Relaxed structures: KNbH3

Biaxial strain was applied to KNbH3 in the (111) plane. Positive strain is tensile. Indices refer to the conventional cell of the ordered crystal (Pm-3m). The atoms and the rest of the lattice relaxed, so that the only stress is the imposed one.

KNbH3 (Pm-3m), relaxed in PBEsol (GPAW):
{"group": "Pm-3m", "cell": {"a": 3.921}, "sites": [["H", "3c", 0, 0.5, 0.5], ["K", "1a", 0, 0, 0], ["Nb", "1b", 0.5, 0.5, 0.5]]}

KNbH3 (Pm-3m), relaxed in r2SCAN (GPAW):
{"group": "Pm-3m", "cell": {"a": 3.956}, "sites": [["H", "3c", 0, 0.5, 0.5], ["K", "1a", 0, 0, 0], ["Nb", "1b", 0.5, 0.5, 0.5]]}

KNbH3 (Pm-3m), -2% biaxial strain in the (111) plane, relaxed in PBE (VASP):
{"group": "R-3m", "cell": {"a": 5.521, "c": 6.976}, "sites": [["H", "9e", 0, 0.5, 0], ["K", "3a", 0, 0, 0], ["Nb", "3b", 0, 0, 0.5]]}

KNbH3 (Pm-3m), -2% biaxial strain in the (111) plane, relaxed in PBEsol (GPAW):
{"group": "R-3m", "cell": {"a": 5.435, "c": 6.874}, "sites": [["H", "9e", 0, 0.5, 0], ["K", "3a", 0, 0, 0], ["Nb", "3b", 0, 0, 0.5]]}

KNbH3 (Pm-3m), -1% biaxial strain in the (111) plane, relaxed in PBE (VASP):
{"group": "R-3m", "cell": {"a": 5.578, "c": 6.937}, "sites": [["H", "9e", 0, 0.5, 0], ["K", "3a", 0, 0, 0], ["Nb", "3b", 0, 0, 0.5]]}

KNbH3 (Pm-3m), -1% biaxial strain in the (111) plane, relaxed in PBEsol (GPAW):
{"group": "R-3m", "cell": {"a": 5.49, "c": 6.833}, "sites": [["H", "9e", 0, 0.5, 0], ["K", "3a", 0, 0, 0], ["Nb", "3b", 0, 0, 0.5]]}

KNbH3 (Pm-3m), +1% biaxial strain in the (111) plane, relaxed in PBE (VASP):
{"group": "R-3m", "cell": {"a": 5.69, "c": 6.866}, "sites": [["H", "9e", 0, 0.5, 0], ["K", "3a", 0, 0, 0], ["Nb", "3b", 0, 0, 0.5]]}

KNbH3 (Pm-3m), +1% biaxial strain in the (111) plane, relaxed in PBEsol (GPAW):
{"group": "R-3m", "cell": {"a": 5.601, "c": 6.753}, "sites": [["H", "9e", 0, 0.5, 0], ["K", "3a", 0, 0, 0], ["Nb", "3b", 0, 0, 0.5]]}

KNbH3 (Pm-3m), +2% biaxial strain in the (111) plane, relaxed in PBE (VASP):
{"group": "R-3m", "cell": {"a": 5.747, "c": 6.833}, "sites": [["H", "9e", 0, 0.5, 0], ["K", "3a", 0, 0, 0], ["Nb", "3b", 0, 0, 0.5]]}

KNbH3 (Pm-3m), +2% biaxial strain in the (111) plane, relaxed in PBEsol (GPAW):
{"group": "R-3m", "cell": {"a": 5.657, "c": 6.717}, "sites": [["H", "9e", 0, 0.5, 0], ["K", "3a", 0, 0, 0], ["Nb", "3b", 0, 0, 0.5]]}

KNbH3 (Pm-3m), +2% biaxial strain in the (111) plane, relaxed in r2SCAN (GPAW):
{"group": "R-3m", "cell": {"a": 5.706, "c": 6.783}, "sites": [["H", "9e", 0, 0.5, 0], ["K", "3a", 0, 0, 0], ["Nb", "3b", 0, 0, 0.5]]}

KNbH3 (Pm-3m), +2% biaxial strain in the (111) plane, other dimensions held, relaxed in PBE (VASP):
{"group": "R-3m", "cell": {"a": 5.747, "c": 6.9}, "sites": [["H", "9e", 0, 0.5, 0], ["K", "3a", 0, 0, 0], ["Nb", "3b", 0, 0, 0.5]]}

KNbH3 (Pm-3m), +2% biaxial strain in the (111) plane, other dimensions held, relaxed in PBEsol (GPAW):
{"group": "R-3m", "cell": {"a": 5.657, "c": 6.792}, "sites": [["H", "9e", 0, 0.5, 0], ["K", "3a", 0, 0, 0], ["Nb", "3b", 0, 0, 0.5]]}
